Relaxed crystal structures

Cu2Co(AsO4)2 (P-1), relaxed in r2SCAN+U:
{"group": "P-1", "cell": {"a": 5.092, "b": 5.475, "c": 6.331, "alpha": 71.43, "beta": 85.58, "gamma": 67.75}, "sites": [["Cu", "2i", 0.2698, 0.2049, 0.3281], ["Co", "1a", 0, 0, 0], ["As", "2i", 0.3589, 0.3554, 0.7798], ["O", "2i", 0.1377, 0.6747, 0.6427], ["O", "2i", 0.2232, 0.2166, 0.0252], ["O", "2i", 0.3194, 0.6452, 0.1757], ["O", "2i", 0.3681, 0.1272, 0.64]]}

BiCu3Co4O12 (Im-3), relaxed in r2SCAN+U:
{"group": "Im-3", "cell": {"a": 7.136}, "sites": [["Bi", "2a", 0, 0, 0], ["Cu", "6b", 0, 0.5, 0.5], ["Co", "8c", 0.25, 0.25, 0.25], ["O", "24g", 0, 0.1755, 0.3099]]}
